Relaxed structures: Im-3m Mo(111) on Fm-3m CoSi2(111)

3 cells of Mo(111) on 4 of CoSi2(111), with [11-2] along [10-1]; the film is strained by −2.7% and −2.7% in the plane and +2.4% along its normal. The learned potential PET-MAD placed the film on the substrate, for up to three pairs of terminations. DFT then relaxed up to 6 Å on each side of the interface, with the rest of the substrate held and the rest of the film rigid, and the same atoms of each slab alone.

The interface (Co16Mo39Si32), relaxed in r2SCAN+rVV10:
87
Lattice="7.5065 0 0 -3.7533 6.5009 0 0 0 35.84" pbc="T T F"
Si -0.005 2.168 6.507
Si 3.748 2.168 6.507
Si -1.882 5.418 6.507
Si 1.871 5.418 6.507
Co 1.873 3.248 7.124
Co 5.626 3.248 7.124
Co -0.004 6.499 7.124
Co 3.749 6.499 7.124
Si 1.873 1.083 7.901
Si 5.626 1.083 7.901
Si -0.004 4.333 7.901
Si 3.749 4.333 7.901
Si 3.75 0.002 9.425
Si 7.504 0.002 9.425
Si 1.874 3.252 9.425
Si 5.627 3.252 9.425
Co 1.87 1.084 10.198
Co 5.623 1.084 10.198
Co -0.007 4.334 10.198
Co 3.747 4.334 10.198
Si -0.003 2.168 10.964
Si 3.75 2.168 10.964
Si -1.88 5.418 10.964
Si 1.873 5.418 10.964
Si 1.89 1.075 12.495
Si 5.633 1.083 12.494
Si 0.007 4.326 12.499
Si 3.754 4.321 12.495
Co 0.012 2.17 13.256
Co 3.757 2.16 13.287
Co -1.867 5.399 13.255
Co 1.868 5.412 13.256
Si 3.749 0.001 14.044
Si 1.887 3.247 14.044
Si 5.629 3.237 14.044
Si 3.756 6.495 13.958
Si 0.009 2.101 15.507
Si 3.753 2.162 15.54
Si -1.934 5.435 15.507
Si 1.925 5.449 15.507
Co 3.753 6.495 16.283
Co 3.722 0.015 16.398
Co 5.628 3.205 16.398
Co 1.911 3.262 16.396
Si -0.001 4.328 16.46
Si 5.653 1.011 17.109
Si 1.806 1.09 17.105
Si 3.797 4.383 17.106
Mo 3.751 2.162 18.318
Mo 3.752 6.497 18.691
Mo -0.002 4.331 18.787
Mo 2.519 0.007 19.406
Mo 6.231 2.173 19.406
Mo 2.499 4.303 19.404
Mo 5.009 0.018 20.334
Mo 1.263 2.144 20.334
Mo 4.979 4.327 20.334
Mo 3.75 2.162 21.23
Mo -0.003 4.331 21.32
Mo 3.752 6.494 21.299
Mo 6.254 2.167 22.198
Mo 2.496 4.327 22.198
Mo -1.249 6.495 22.199
Mo 5 0.005 23.117
Mo 1.258 2.162 23.118
Mo 4.996 4.323 23.118
Mo 3.751 2.164 24.05
Mo -0.003 4.33 24.05
Mo 3.751 6.497 24.05
Mo 6.254 2.162 25.018
Mo 2.5 4.329 25.018
Mo -1.253 6.496 25.018
Mo 1.25 2.163 25.927
Mo 5.003 4.33 25.927
Mo 1.25 6.497 25.927
Mo 3.753 2.162 26.855
Mo 0 4.329 26.855
Mo 3.753 6.496 26.855
Mo 6.256 2.163 27.852
Mo 2.503 4.33 27.852
Mo -1.251 6.497 27.852
Mo 1.251 2.164 28.649
Mo 5.005 4.331 28.649
Mo 1.251 6.498 28.649
Mo 3.754 2.163 29.385
Mo 0.001 4.33 29.385
Mo 3.754 6.497 29.385

The strained slab of Im-3m Mo(111) alone (Mo39), relaxed in r2SCAN+rVV10:
39
Lattice="7.5065 0 0 -3.7533 6.5009 0 0 0 24" pbc="T T F"
Mo 3.743 2.158 6.657
Mo -0.01 4.325 6.657
Mo 3.743 6.492 6.657
Mo 6.247 2.161 7.411
Mo 2.494 4.328 7.411
Mo -1.26 6.494 7.411
Mo 1.242 2.16 8.182
Mo 4.995 4.327 8.182
Mo 1.242 6.494 8.182
Mo 3.746 2.163 9.189
Mo -0.007 4.33 9.189
Mo 3.746 6.497 9.189
Mo 6.246 2.16 10.098
Mo 2.493 4.327 10.098
Mo -1.26 6.494 10.098
Mo 1.244 2.163 11.057
Mo 4.997 4.33 11.057
Mo 1.244 6.497 11.057
Mo 3.745 2.163 11.993
Mo -0.008 4.329 11.993
Mo 3.745 6.496 11.993
Mo 6.248 2.161 12.961
Mo 2.495 4.328 12.961
Mo -1.258 6.495 12.961
Mo 1.244 2.162 13.87
Mo 4.998 4.329 13.87
Mo 1.244 6.496 13.87
Mo 3.747 2.161 14.797
Mo -0.006 4.328 14.797
Mo 3.748 6.495 14.797
Mo 6.25 2.162 15.794
Mo 2.497 4.329 15.794
Mo -1.256 6.496 15.794
Mo 1.246 2.163 16.592
Mo 4.999 4.33 16.592
Mo 1.246 6.497 16.592
Mo 3.748 2.162 17.328
Mo -0.005 4.328 17.328
Mo 3.748 6.495 17.328
